Relaxed structures from a DFT study of Cl at the coincidence interface of Cu(111) with Ti-terminated TiN(111)

They can include metastable forms and reference structures, such as a clean host or a free molecule. Learned potentials proposed many of the starting structures, and made any amorphous part.

A periodic cell (ClCu83N27Ti36), relaxed in r2SCAN with the first 30 atoms held:
147
Lattice="7.5849 4.3791 0 -7.5849 4.3791 0 0 0 24.2582" pbc="T T T"
N 0.834 1.48 19.421
N -1.695 2.94 19.379
N 3.362 2.94 19.379
N -4.223 4.399 19.422
N 0.834 4.399 19.422
N 5.89 4.399 19.422
N -1.695 5.859 19.421
N 3.362 5.859 19.421
N 0.834 7.319 19.379
Ti -2.522 1.507 20.564
Ti 2.535 1.507 20.564
Ti -0.041 2.94 20.564
Ti 5.016 2.94 20.564
Ti -2.522 4.372 20.564
Ti 2.535 4.372 20.564
Ti 0.006 5.886 20.564
Ti 2.488 7.319 20.564
Ti 0.006 8.751 20.564
Cu -0.501 0.865 22.843
Cu -4.088 2.943 22.843
Cu -1.695 2.94 22.771
Cu 0.969 2.943 22.843
Cu 3.362 2.94 22.771
Cu -5.552 5.01 22.843
Cu -0.495 5.01 22.843
Cu 4.561 5.01 22.843
Cu -3.029 5.244 22.843
Cu 2.027 5.244 22.843
Cu -1.56 7.322 22.843
Cu 0.834 7.319 22.771
Cu -2.928 2.188 0.644
Cu -0.414 2.243 0.646
Cu 2.128 2.19 0.644
Cu -6.774 4.395 0.644
Cu -1.718 4.393 0.646
Cu 0.841 4.401 0.649
Cu 3.339 4.394 0.646
Cu 5.898 4.402 0.65
Cu -2.942 6.621 0.645
Cu -0.401 6.57 0.647
Cu 2.114 6.622 0.644
Cu -4.216 4.402 0.65
Cu -1.674 1.485 2.704
Cu 0.849 1.484 2.698
Cu -5.477 3.679 2.703
Cu -2.949 3.666 2.704
Cu -0.418 3.679 2.706
Cu 2.108 3.669 2.704
Cu 4.638 3.678 2.703
Cu -4.204 5.864 2.702
Cu -1.68 5.861 2.698
Cu 0.853 5.863 2.703
Cu 3.375 5.862 2.695
Cu -0.419 8.051 2.703
Cu -0.407 0.759 4.761
Cu -4.207 2.943 4.757
Cu -1.673 2.949 4.759
Cu 0.855 2.947 4.761
Cu 3.383 2.946 4.756
Cu -5.464 5.137 4.758
Cu -2.94 5.133 4.752
Cu -0.409 5.139 4.763
Cu 2.118 5.134 4.757
Cu 4.649 5.139 4.752
Cu -1.672 7.327 4.754
Cu 0.852 7.323 4.753
Cu -2.932 2.226 6.81
Cu -0.401 2.222 6.817
Cu 2.127 2.22 6.815
Cu -6.714 4.399 6.802
Cu -4.191 4.403 6.821
Cu -1.667 4.415 6.809
Cu 0.859 4.411 6.822
Cu 3.402 4.413 6.798
Cu 5.926 4.415 6.817
Cu -2.928 6.594 6.802
Cu -0.402 6.608 6.825
Cu 2.119 6.589 6.814
Cu 0.864 1.471 8.848
Cu 2.15 3.709 8.843
Cu 4.677 3.668 8.845
Cu -1.67 1.517 8.872
Cu -5.445 3.634 8.866
Cu -2.896 3.7 8.882
Cu -0.394 3.665 8.871
Cu -4.211 5.873 8.865
Cu -1.666 5.88 8.863
Cu 0.837 5.863 8.9
Cu 3.405 5.874 8.856
Cu -0.374 8.08 8.884
Cu -0.487 0.819 10.932
Cu -5.476 4.929 10.916
Cu -0.503 5.089 10.929
Cu 4.629 5.097 10.926
Cu -2.969 5.215 10.949
Cu 2.138 5.387 10.946
Cu -4.03 2.967 10.968
Cu -1.656 2.954 11.047
Cu 3.612 2.973 10.966
Cu -1.555 7.338 10.975
Cu 0.811 7.333 11.068
Cl 1.445 2.933 11.53
Ti -2.514 1.501 13.258
Ti 2.532 1.493 13.272
Ti -0.06 2.934 13.287
Ti 5.026 2.932 13.289
Ti -2.512 4.371 13.261
Ti 2.528 4.376 13.275
Ti -0.002 5.883 13.274
Ti 2.486 7.312 13.252
Ti -0.003 8.748 13.276
N -0.848 1.463 14.438
N -3.391 2.935 14.411
N -5.907 4.401 14.422
N -0.847 4.409 14.438
N 4.21 4.401 14.421
N -3.375 5.849 14.425
N 1.678 5.849 14.425
N -0.86 7.315 14.431
N 1.669 2.935 14.458
Ti -4.221 4.396 15.638
Ti 5.888 4.397 15.648
Ti -1.697 5.856 15.649
Ti 3.363 5.856 15.639
Ti 0.833 1.473 15.654
Ti -1.7 2.937 15.654
Ti 3.368 2.937 15.662
Ti 0.832 4.401 15.654
Ti 0.839 7.316 15.65
N -0.009 0.017 16.918
N -2.539 1.48 16.916
N 2.52 1.477 16.916
N -5.064 2.938 16.915
N -0.011 2.938 16.918
N 5.047 2.938 16.919
N -2.539 4.396 16.917
N 2.519 4.398 16.916
N -0.009 5.858 16.918
Ti -0.851 1.475 18.189
Ti -3.387 2.938 18.188
Ti 1.671 2.938 18.187
Ti -5.905 4.402 18.188
Ti -0.851 4.402 18.188
Ti 4.206 4.404 18.188
Ti -3.379 5.853 18.188
Ti 1.679 5.854 18.188
Ti -0.857 7.317 18.187

A periodic cell (ClCu83N27Ti36), relaxed in r2SCAN with the first 30 atoms held:
147
Lattice="7.5849 4.3791 0 -7.5849 4.3791 0 0 0 24.2582" pbc="T T T"
N 0.834 1.48 19.421
N -1.695 2.94 19.379
N 3.362 2.94 19.379
N -4.223 4.399 19.422
N 0.834 4.399 19.422
N 5.89 4.399 19.422
N -1.695 5.859 19.421
N 3.362 5.859 19.421
N 0.834 7.319 19.379
Ti -2.522 1.507 20.564
Ti 2.535 1.507 20.564
Ti -0.041 2.94 20.564
Ti 5.016 2.94 20.564
Ti -2.522 4.372 20.564
Ti 2.535 4.372 20.564
Ti 0.006 5.886 20.564
Ti 2.488 7.319 20.564
Ti 0.006 8.751 20.564
Cu -0.501 0.865 22.843
Cu -4.088 2.943 22.843
Cu -1.695 2.94 22.771
Cu 0.969 2.943 22.843
Cu 3.362 2.94 22.771
Cu -5.552 5.01 22.843
Cu -0.495 5.01 22.843
Cu 4.561 5.01 22.843
Cu -3.029 5.244 22.843
Cu 2.027 5.244 22.843
Cu -1.56 7.322 22.843
Cu 0.834 7.319 22.771
Cu -2.928 2.19 0.642
Cu -0.415 2.243 0.643
Cu 2.127 2.189 0.643
Cu -6.774 4.393 0.646
Cu -4.215 4.403 0.647
Cu -1.718 4.394 0.644
Cu 0.842 4.401 0.647
Cu 3.339 4.395 0.644
Cu 5.897 4.402 0.647
Cu -2.942 6.622 0.643
Cu -0.4 6.569 0.644
Cu 2.114 6.622 0.644
Cu -1.676 1.485 2.7
Cu 0.846 1.484 2.693
Cu -5.474 3.681 2.701
Cu -2.949 3.67 2.7
Cu -0.418 3.679 2.7
Cu 2.109 3.669 2.701
Cu 4.637 3.679 2.7
Cu -4.203 5.866 2.7
Cu -1.679 5.861 2.693
Cu 0.854 5.863 2.701
Cu 3.377 5.864 2.693
Cu -0.423 8.049 2.701
Cu -1.675 2.947 4.748
Cu -5.471 5.143 4.749
Cu 2.124 5.136 4.75
Cu -0.41 0.755 4.755
Cu -4.205 2.947 4.755
Cu 0.854 2.947 4.752
Cu 3.382 2.948 4.758
Cu -2.94 5.136 4.752
Cu -0.408 5.138 4.753
Cu 4.647 5.135 4.752
Cu -1.678 7.319 4.75
Cu 0.853 7.327 4.751
Cu -2.933 2.224 6.799
Cu -0.403 2.217 6.798
Cu 2.123 2.231 6.817
Cu -6.717 4.412 6.81
Cu -4.208 4.42 6.799
Cu -1.662 4.412 6.798
Cu 0.877 4.417 6.8
Cu 3.4 4.409 6.818
Cu 5.917 4.393 6.8
Cu -2.935 6.591 6.817
Cu -0.406 6.604 6.81
Cu 2.126 6.594 6.809
Cu -1.684 1.479 8.82
Cu -2.925 3.711 8.821
Cu -0.376 3.667 8.822
Cu 0.858 1.508 8.866
Cu 4.672 3.641 8.879
Cu -5.453 3.656 8.864
Cu 2.155 3.714 8.884
Cu -4.226 5.879 8.88
Cu -1.663 5.858 8.87
Cu 0.848 5.886 8.863
Cu 3.413 5.878 8.869
Cu -0.376 8.076 8.867
Cu -0.422 0.796 10.891
Cu -4.148 2.989 10.898
Cu -5.523 5.049 10.941
Cu 4.572 4.976 10.937
Cu -0.382 5.095 10.884
Cu -2.999 5.317 10.947
Cu 1.047 2.957 10.955
Cu 2.1 5.269 10.952
Cu -1.529 7.32 10.962
Cu 3.389 2.952 11.058
Cu 0.871 7.336 11.073
Cl -1.691 2.94 11.563
Ti -2.532 1.488 13.304
Ti 2.531 1.497 13.25
Ti -0.022 2.935 13.306
Ti 5.026 2.935 13.251
Ti -2.534 4.382 13.305
Ti 2.527 4.374 13.252
Ti 0.011 5.897 13.273
Ti 2.476 7.31 13.277
Ti 0.015 8.735 13.275
N -0.849 1.47 14.436
N -3.388 2.935 14.439
N 1.684 2.936 14.43
N -5.902 4.407 14.424
N -0.85 4.403 14.435
N 4.199 4.388 14.427
N 1.681 5.843 14.426
N -3.385 5.863 14.428
N -0.866 7.316 14.427
Ti 0.833 1.472 15.646
Ti 3.362 2.937 15.648
Ti -4.228 4.394 15.645
Ti 0.833 4.402 15.645
Ti 5.895 4.395 15.645
Ti -1.691 5.858 15.645
Ti 3.357 5.858 15.646
Ti -1.695 2.937 15.68
Ti 0.833 7.316 15.657
N -0.009 0.018 16.921
N -2.538 1.477 16.92
N 2.52 1.48 16.916
N -5.066 2.938 16.921
N -0.009 2.938 16.92
N 5.045 2.938 16.916
N -2.538 4.398 16.92
N 2.519 4.396 16.916
N -0.009 5.857 16.921
Ti -0.85 1.473 18.191
Ti -3.387 2.939 18.19
Ti 1.669 2.939 18.186
Ti -5.906 4.403 18.188
Ti -0.849 4.404 18.19
Ti 4.208 4.404 18.186
Ti -3.378 5.852 18.187
Ti 1.678 5.854 18.188
Ti -0.858 7.318 18.187

A periodic cell (ClCu83N27Ti36), relaxed in r2SCAN with the first 30 atoms held:
147
Lattice="7.5849 4.3791 0 -7.5849 4.3791 0 0 0 24.2582" pbc="T T T"
N 0.834 1.48 19.421
N -1.695 2.94 19.379
N 3.362 2.94 19.379
N -4.223 4.399 19.422
N 0.834 4.399 19.422
N 5.89 4.399 19.422
N -1.695 5.859 19.421
N 3.362 5.859 19.421
N 0.834 7.319 19.379
Ti -2.522 1.507 20.564
Ti 2.535 1.507 20.564
Ti -0.041 2.94 20.564
Ti 5.016 2.94 20.564
Ti -2.522 4.372 20.564
Ti 2.535 4.372 20.564
Ti 0.006 5.886 20.564
Ti 2.488 7.319 20.564
Ti 0.006 8.751 20.564
Cu -0.501 0.865 22.843
Cu -4.088 2.943 22.843
Cu -1.695 2.94 22.771
Cu 0.969 2.943 22.843
Cu 3.362 2.94 22.771
Cu -5.552 5.01 22.843
Cu -0.495 5.01 22.843
Cu 4.561 5.01 22.843
Cu -3.029 5.244 22.843
Cu 2.027 5.244 22.843
Cu -1.56 7.322 22.843
Cu 0.834 7.319 22.771
Cu -2.925 2.169 0.641
Cu -0.411 2.222 0.646
Cu 2.129 2.169 0.641
Cu -6.773 4.372 0.644
Cu -4.212 4.382 0.649
Cu -1.715 4.371 0.646
Cu 0.844 4.381 0.649
Cu 3.342 4.372 0.645
Cu 5.9 4.381 0.647
Cu -0.398 6.546 0.643
Cu -2.939 6.6 0.647
Cu 2.118 6.601 0.646
Cu -1.671 1.446 2.701
Cu 0.853 1.445 2.696
Cu -5.471 3.641 2.699
Cu -2.945 3.63 2.702
Cu -0.413 3.64 2.702
Cu 2.113 3.63 2.702
Cu 4.643 3.641 2.7
Cu -4.202 5.829 2.698
Cu -1.675 5.822 2.698
Cu 0.859 5.825 2.703
Cu 3.385 5.827 2.691
Cu -0.416 8.005 2.698
Cu -0.399 0.688 4.74
Cu -1.667 2.893 4.749
Cu -2.942 5.086 4.742
Cu 2.143 5.087 4.743
Cu -4.199 2.892 4.758
Cu 0.869 2.891 4.754
Cu 3.397 2.893 4.758
Cu -5.456 5.082 4.758
Cu -0.399 5.084 4.755
Cu 4.657 5.082 4.758
Cu -1.666 7.269 4.758
Cu 0.864 7.271 4.757
Cu -0.394 2.117 6.754
Cu -2.923 2.154 6.81
Cu 2.142 2.152 6.815
Cu -6.707 4.332 6.813
Cu -4.187 4.336 6.822
Cu 3.41 4.333 6.82
Cu 5.932 4.333 6.817
Cu -1.678 4.353 6.773
Cu 0.9 4.357 6.775
Cu -2.918 6.52 6.816
Cu -0.393 6.523 6.819
Cu 2.136 6.519 6.815
Cu -1.72 1.347 8.876
Cu 0.946 1.312 8.89
Cu -5.429 3.559 8.897
Cu -2.955 3.612 8.878
Cu 2.245 3.604 8.914
Cu 4.688 3.565 8.897
Cu -4.184 5.788 8.894
Cu -1.667 5.821 8.875
Cu 0.88 5.844 8.888
Cu 3.41 5.783 8.879
Cu -0.371 7.975 8.894
Cl -0.282 3.41 9.114
Cu -0.442 0.708 10.948
Cu -2.954 5.123 10.944
Cu 2.127 5.152 10.948
Cu -4.052 2.82 10.977
Cu -5.461 4.891 10.996
Cu 4.657 4.926 10.984
Cu -1.513 7.165 10.989
Cu 1.113 2.756 11.132
Cu 3.473 2.85 11.063
Cu -0.395 4.904 11.065
Cu 0.884 7.213 11.07
Cu -1.675 2.809 11.176
Ti -2.533 1.509 13.275
Ti 2.532 1.512 13.27
Ti -5.094 2.948 13.273
Ti -0.042 2.951 13.314
Ti 5.022 2.951 13.274
Ti -7.571 4.379 13.266
Ti -2.52 4.377 13.27
Ti 2.532 4.367 13.258
Ti -0.002 5.897 13.274
N -0.851 1.473 14.431
N -3.392 2.945 14.429
N 1.666 2.945 14.44
N -5.903 4.413 14.43
N -0.852 4.419 14.441
N 4.206 4.411 14.43
N -3.375 5.858 14.425
N 1.68 5.854 14.421
N -0.862 7.329 14.432
Ti -4.222 4.404 15.646
Ti 5.892 4.405 15.647
Ti -1.696 5.865 15.649
Ti 3.359 5.863 15.644
Ti 0.834 1.482 15.652
Ti -1.699 2.944 15.66
Ti 3.359 2.943 15.653
Ti 0.835 4.408 15.652
Ti 0.835 7.324 15.652
N -0.01 0.022 16.919
N -2.539 1.482 16.919
N 2.52 1.482 16.919
N -5.066 2.942 16.918
N -0.01 2.943 16.921
N 5.046 2.943 16.919
N -2.539 4.403 16.919
N 2.519 4.402 16.918
N -0.01 5.863 16.919
Ti -0.851 1.476 18.19
Ti -3.386 2.94 18.188
Ti 1.671 2.941 18.189
Ti -5.906 4.404 18.187
Ti -0.85 4.404 18.189
Ti 4.207 4.405 18.186
Ti -3.379 5.856 18.189
Ti 1.678 5.856 18.188
Ti -0.857 7.319 18.188

A periodic cell (ClCu83N27Ti36), relaxed in r2SCAN with the first 30 atoms held:
147
Lattice="7.5849 4.3791 0 -7.5849 4.3791 0 0 0 24.2582" pbc="T T T"
N 0.834 1.48 19.421
N -1.695 2.94 19.379
N 3.362 2.94 19.379
N -4.223 4.399 19.422
N 0.834 4.399 19.422
N 5.89 4.399 19.422
N -1.695 5.859 19.421
N 3.362 5.859 19.421
N 0.834 7.319 19.379
Ti -2.522 1.507 20.564
Ti 2.535 1.507 20.564
Ti -0.041 2.94 20.564
Ti 5.016 2.94 20.564
Ti -2.522 4.372 20.564
Ti 2.535 4.372 20.564
Ti 0.006 5.886 20.564
Ti 2.488 7.319 20.564
Ti 0.006 8.751 20.564
Cu -0.501 0.865 22.843
Cu -4.088 2.943 22.843
Cu -1.695 2.94 22.771
Cu 0.969 2.943 22.843
Cu 3.362 2.94 22.771
Cu -5.552 5.01 22.843
Cu -0.495 5.01 22.843
Cu 4.561 5.01 22.843
Cu -3.029 5.244 22.843
Cu 2.027 5.244 22.843
Cu -1.56 7.322 22.843
Cu 0.834 7.319 22.771
Cu -2.936 2.188 0.644
Cu -0.42 2.24 0.644
Cu 2.12 2.187 0.644
Cu -6.781 4.392 0.645
Cu -4.223 4.4 0.648
Cu -1.725 4.391 0.645
Cu 0.834 4.399 0.648
Cu 3.333 4.392 0.646
Cu 5.892 4.4 0.648
Cu -2.949 6.62 0.644
Cu -0.406 6.567 0.644
Cu 2.107 6.619 0.645
Cu -1.687 1.483 2.701
Cu 0.835 1.48 2.695
Cu -5.488 3.675 2.702
Cu -2.965 3.668 2.699
Cu -0.431 3.675 2.703
Cu 2.096 3.665 2.701
Cu 4.629 3.677 2.7
Cu -4.216 5.861 2.701
Cu -1.692 5.859 2.691
Cu 0.841 5.856 2.699
Cu 3.365 5.859 2.694
Cu -0.433 8.045 2.703
Cu -1.702 2.952 4.741
Cu 3.381 2.95 4.742
Cu 0.837 7.308 4.742
Cu -0.428 0.751 4.754
Cu -4.22 2.941 4.758
Cu 0.838 2.947 4.755
Cu -5.478 5.131 4.754
Cu -2.951 5.132 4.758
Cu -0.425 5.135 4.758
Cu 2.106 5.133 4.757
Cu 4.631 5.135 4.758
Cu -1.692 7.32 4.759
Cu -2.956 2.219 6.815
Cu -0.461 2.229 6.761
Cu 2.137 2.238 6.76
Cu -6.741 4.364 6.762
Cu -4.213 4.398 6.825
Cu -1.679 4.406 6.816
Cu 0.844 4.41 6.825
Cu 3.375 4.404 6.815
Cu 5.891 4.404 6.827
Cu -2.953 6.584 6.816
Cu -0.43 6.6 6.818
Cu 2.103 6.588 6.814
Cu -1.789 1.492 8.905
Cu -5.44 3.581 8.905
Cu 4.643 3.641 8.894
Cu -2.93 3.697 8.894
Cu -0.452 3.701 8.893
Cu 2.166 3.76 8.908
Cu -4.174 5.872 8.895
Cu -1.689 5.862 8.892
Cu 0.806 5.872 8.894
Cu 3.368 5.864 8.878
Cu -0.438 8.018 8.895
Cl 0.858 1.502 8.959
Cu -4.094 2.934 10.966
Cu -0.49 5.032 10.977
Cu 4.554 5.03 10.964
Cu -3.006 5.239 10.982
Cu 2.051 5.251 10.968
Cu -1.573 7.316 10.98
Cu -0.544 0.86 11.069
Cu 3.39 2.941 11.082
Cu -1.701 2.964 11.08
Cu 0.99 2.99 11.072
Cu -5.521 4.979 11.069
Cu 0.823 7.304 11.079
Ti -2.518 1.504 13.259
Ti 2.541 1.513 13.289
Ti -0.047 2.934 13.289
Ti 5.02 2.934 13.279
Ti -2.518 4.372 13.278
Ti 2.535 4.368 13.259
Ti 0.006 5.884 13.277
Ti 2.491 7.317 13.258
Ti 0.015 8.742 13.288
N -0.847 1.465 14.433
N -3.389 2.936 14.425
N 1.666 2.94 14.433
N -5.898 4.406 14.432
N -0.847 4.409 14.435
N 4.21 4.407 14.424
N -3.369 5.848 14.436
N 1.684 5.848 14.425
N -0.861 7.313 14.435
Ti -4.222 4.396 15.648
Ti 0.837 4.397 15.647
Ti 5.892 4.399 15.648
Ti 3.364 5.857 15.64
Ti 0.835 1.478 15.653
Ti -1.694 2.936 15.655
Ti 3.362 2.94 15.655
Ti -1.693 5.858 15.653
Ti 0.838 7.317 15.654
N -0.009 0.018 16.92
N -2.538 1.478 16.917
N 2.521 1.479 16.92
N -5.064 2.937 16.917
N -0.009 2.939 16.92
N 5.048 2.939 16.92
N -2.537 4.397 16.92
N 2.52 4.4 16.917
N -0.007 5.858 16.92
Ti -0.85 1.475 18.189
Ti -3.385 2.938 18.187
Ti 1.672 2.939 18.188
Ti -5.906 4.402 18.189
Ti -0.85 4.402 18.189
Ti 4.207 4.403 18.187
Ti -3.379 5.854 18.189
Ti 1.679 5.854 18.187
Ti -0.856 7.318 18.189

A periodic cell (ClCu84N27Ti36), relaxed in r2SCAN with the first 30 atoms held:
148
Lattice="7.5849 4.3791 0 -7.5849 4.3791 0 0 0 24.2582" pbc="T T T"
N 0.834 1.48 19.421
N -1.695 2.94 19.379
N 3.362 2.94 19.379
N -4.223 4.399 19.422
N 0.834 4.399 19.422
N 5.89 4.399 19.422
N -1.695 5.859 19.421
N 3.362 5.859 19.421
N 0.834 7.319 19.379
Ti -2.522 1.507 20.564
Ti 2.535 1.507 20.564
Ti -0.041 2.94 20.564
Ti 5.016 2.94 20.564
Ti -2.522 4.372 20.564
Ti 2.535 4.372 20.564
Ti 0.006 5.886 20.564
Ti 2.488 7.319 20.564
Ti 0.006 8.751 20.564
Cu -0.501 0.865 22.843
Cu -4.088 2.943 22.843
Cu -1.695 2.94 22.771
Cu 0.969 2.943 22.843
Cu 3.362 2.94 22.771
Cu -5.552 5.01 22.843
Cu -0.495 5.01 22.843
Cu 4.561 5.01 22.843
Cu -3.029 5.244 22.843
Cu 2.027 5.244 22.843
Cu -1.56 7.322 22.843
Cu 0.834 7.319 22.771
Cu -2.933 2.186 0.634
Cu -0.419 2.241 0.637
Cu 2.123 2.186 0.637
Cu -6.78 4.392 0.638
Cu -4.22 4.4 0.641
Cu -1.723 4.39 0.637
Cu 0.836 4.4 0.641
Cu 3.333 4.391 0.636
Cu 5.893 4.399 0.641
Cu -2.949 6.62 0.637
Cu -0.404 6.567 0.636
Cu 2.109 6.621 0.635
Cu -1.684 1.479 2.688
Cu 0.838 1.479 2.686
Cu -5.485 3.676 2.688
Cu -2.957 3.662 2.688
Cu -0.427 3.673 2.689
Cu 2.096 3.663 2.688
Cu 4.625 3.674 2.688
Cu -4.215 5.858 2.689
Cu -1.691 5.857 2.678
Cu 0.845 5.862 2.687
Cu 3.366 5.858 2.675
Cu -0.431 8.045 2.689
Cu -0.423 0.75 4.744
Cu -4.218 2.937 4.729
Cu -1.686 2.935 4.733
Cu 0.838 2.937 4.744
Cu 3.361 2.94 4.734
Cu -5.483 5.132 4.744
Cu -2.954 5.127 4.729
Cu -0.422 5.131 4.727
Cu 2.106 5.13 4.729
Cu 4.629 5.131 4.729
Cu -1.692 7.32 4.728
Cu 0.841 7.325 4.732
Cu -2.955 2.21 6.781
Cu -0.422 2.211 6.8
Cu 2.109 2.214 6.801
Cu -6.74 4.399 6.8
Cu -4.215 4.388 6.784
Cu -1.677 4.391 6.764
Cu 0.857 4.405 6.781
Cu 3.374 4.408 6.782
Cu 5.89 4.409 6.783
Cu -2.962 6.59 6.764
Cu -0.415 6.602 6.762
Cu 2.115 6.587 6.78
Cu -1.683 5.863 8.735
Cu 0.847 1.482 8.844
Cu -2.934 3.662 8.819
Cu -0.353 3.691 8.827
Cu 4.622 3.664 8.821
Cu -4.226 5.797 8.83
Cu 0.849 5.88 8.811
Cu -0.468 8.098 8.829
Cu -1.708 1.543 8.856
Cu -5.514 3.62 8.859
Cu 2.174 3.665 8.86
Cu 3.375 5.861 8.861
Cu -2.754 5.037 10.823
Cu -0.42 5.345 10.813
Cu -1.857 7.213 10.828
Cu 3.301 2.428 11.037
Cu -3.397 2.567 11.044
Cu -1.21 3.14 11.029
Cu 3.906 4.605 11.047
Cu 2.021 6.015 11.042
Cu 0.447 7.639 11.029
Cu 1.265 3.789 11.069
Cu -4.94 4.334 11.069
Cu 6.207 5.079 11.069
Cl 0.845 1.473 11.573
Ti 5.027 2.951 13.243
Ti -2.541 4.367 13.241
Ti 0.017 5.865 13.238
Ti -0.011 0.012 13.329
Ti -2.553 1.48 13.288
Ti 2.526 1.475 13.334
Ti -0.01 2.938 13.329
Ti 2.534 4.407 13.288
Ti 2.526 7.297 13.286
N -3.378 2.941 14.441
N -0.858 4.415 14.415
N 4.21 4.391 14.442
N -3.358 5.851 14.418
N 1.671 5.853 14.439
N -0.864 7.299 14.417
N -0.85 1.479 14.456
N 1.679 2.934 14.456
N -5.911 4.394 14.455
Ti -1.693 5.856 15.633
Ti 0.834 1.477 15.694
Ti -1.696 2.939 15.656
Ti 3.366 2.938 15.658
Ti -4.22 4.393 15.652
Ti 0.837 4.4 15.651
Ti 5.887 4.397 15.652
Ti 3.363 5.856 15.657
Ti 0.835 7.312 15.656
N -0.011 0.015 16.927
N -2.536 1.479 16.924
N 2.523 1.478 16.927
N -5.066 2.938 16.924
N -0.011 2.941 16.927
N 5.05 2.935 16.918
N -2.535 4.401 16.918
N 2.52 4.397 16.924
N -0.013 5.857 16.918
Ti -0.852 1.474 18.194
Ti -3.385 2.939 18.19
Ti 1.672 2.941 18.194
Ti -5.905 4.401 18.194
Ti -0.849 4.402 18.188
Ti 4.207 4.402 18.19
Ti -3.379 5.853 18.188
Ti 1.678 5.854 18.19
Ti -0.857 7.318 18.188

A periodic cell (ClCu84N27Ti36), relaxed in r2SCAN with the first 30 atoms held:
148
Lattice="7.5849 4.3791 0 -7.5849 4.3791 0 0 0 24.2582" pbc="T T T"
N 0.834 1.48 19.421
N -1.695 2.94 19.379
N 3.362 2.94 19.379
N -4.223 4.399 19.422
N 0.834 4.399 19.422
N 5.89 4.399 19.422
N -1.695 5.859 19.421
N 3.362 5.859 19.421
N 0.834 7.319 19.379
Ti -2.522 1.507 20.564
Ti 2.535 1.507 20.564
Ti -0.041 2.94 20.564
Ti 5.016 2.94 20.564
Ti -2.522 4.372 20.564
Ti 2.535 4.372 20.564
Ti 0.006 5.886 20.564
Ti 2.488 7.319 20.564
Ti 0.006 8.751 20.564
Cu -0.501 0.865 22.843
Cu -4.088 2.943 22.843
Cu -1.695 2.94 22.771
Cu 0.969 2.943 22.843
Cu 3.362 2.94 22.771
Cu -5.552 5.01 22.843
Cu -0.495 5.01 22.843
Cu 4.561 5.01 22.843
Cu -3.029 5.244 22.843
Cu 2.027 5.244 22.843
Cu -1.56 7.322 22.843
Cu 0.834 7.319 22.771
Cu -2.931 2.191 0.633
Cu -0.417 2.245 0.629
Cu 2.128 2.192 0.634
Cu -6.776 4.395 0.633
Cu -4.219 4.406 0.638
Cu -1.722 4.396 0.636
Cu 0.84 4.403 0.636
Cu 3.335 4.398 0.635
Cu 5.897 4.405 0.638
Cu -2.945 6.626 0.634
Cu -0.403 6.569 0.633
Cu 2.112 6.625 0.634
Cu -1.681 1.491 2.679
Cu 0.845 1.488 2.669
Cu -5.481 3.685 2.683
Cu -2.96 3.676 2.683
Cu -0.425 3.68 2.674
Cu 2.104 3.677 2.684
Cu 4.633 3.688 2.681
Cu -4.206 5.872 2.686
Cu -1.688 5.865 2.678
Cu 0.848 5.865 2.682
Cu 3.369 5.871 2.68
Cu -0.424 8.05 2.677
Cu -0.416 0.763 4.713
Cu -4.218 2.957 4.74
Cu -1.691 2.958 4.714
Cu 0.848 2.953 4.716
Cu 3.381 2.962 4.728
Cu -5.469 5.146 4.725
Cu -2.946 5.14 4.74
Cu -0.419 5.127 4.72
Cu 2.11 5.144 4.738
Cu 4.636 5.151 4.728
Cu -1.679 7.33 4.717
Cu 0.848 7.326 4.72
Cu -0.424 2.248 6.732
Cu -6.727 4.404 6.742
Cu -0.407 6.57 6.743
Cu 2.121 2.247 6.757
Cu -2.942 2.25 6.776
Cu -4.204 4.426 6.804
Cu -1.67 4.41 6.795
Cu 0.857 4.403 6.793
Cu 3.374 4.43 6.795
Cu 5.906 4.419 6.753
Cu -2.933 6.614 6.766
Cu 2.115 6.606 6.792
Cu 0.815 1.476 8.705
Cu -0.397 7.982 8.722
Cu -1.655 1.53 8.766
Cu 4.626 3.705 8.801
Cu 0.907 5.838 8.846
Cu -4.258 5.931 8.806
Cu -1.69 5.895 8.813
Cu 3.438 5.932 8.837
Cu -5.451 3.672 8.853
Cu -0.386 3.706 8.883
Cu 2.11 3.695 8.899
Cu -2.91 3.773 8.884
Cu -0.42 0.49 10.712
Cu 4.841 5.195 10.841
Cu 1.368 2.176 10.93
Cu -1.848 7.345 10.855
Cu -1.076 2.673 11.028
Cu 0.408 6.838 10.957
Cu -3.353 3.163 11.138
Cu 3.321 3.443 11.062
Cu 0.841 4.386 11.092
Cu -1.373 4.997 11.075
Cu -3.584 5.589 11.073
Cu 2.591 5.851 11.095
Cl -5.761 4.355 11.549
Ti -0.007 0.006 13.249
Ti -2.547 1.505 13.255
Ti 2.535 1.489 13.314
Ti -5.059 2.925 13.313
Ti 0.008 2.946 13.291
Ti 5.02 2.913 13.259
Ti -2.533 4.385 13.317
Ti 2.504 4.394 13.291
Ti -0.006 5.84 13.291
N -0.85 1.474 14.415
N -0.846 4.389 14.448
N 4.207 4.399 14.414
N -0.856 7.312 14.416
N -3.378 2.932 14.465
N 1.677 2.936 14.454
N -5.915 4.397 14.469
N -3.375 5.851 14.458
N 1.67 5.853 14.456
Ti 5.891 4.395 15.632
Ti 0.829 1.476 15.662
Ti -1.69 2.929 15.661
Ti 3.368 2.94 15.663
Ti -4.219 4.396 15.674
Ti 0.834 4.394 15.666
Ti -1.695 5.859 15.656
Ti 3.367 5.851 15.661
Ti 0.826 7.314 15.666
N -0.013 0.018 16.919
N -2.536 1.473 16.92
N 2.518 1.48 16.926
N -5.068 2.935 16.925
N -0.01 2.936 16.927
N 5.05 2.942 16.92
N -2.534 4.396 16.926
N 2.522 4.396 16.928
N -0.01 5.858 16.926
Ti -0.851 1.472 18.189
Ti -3.386 2.937 18.193
Ti 1.672 2.938 18.193
Ti -5.907 4.402 18.192
Ti -0.85 4.403 18.193
Ti 4.208 4.402 18.192
Ti -3.379 5.855 18.193
Ti 1.679 5.853 18.194
Ti -0.858 7.319 18.19
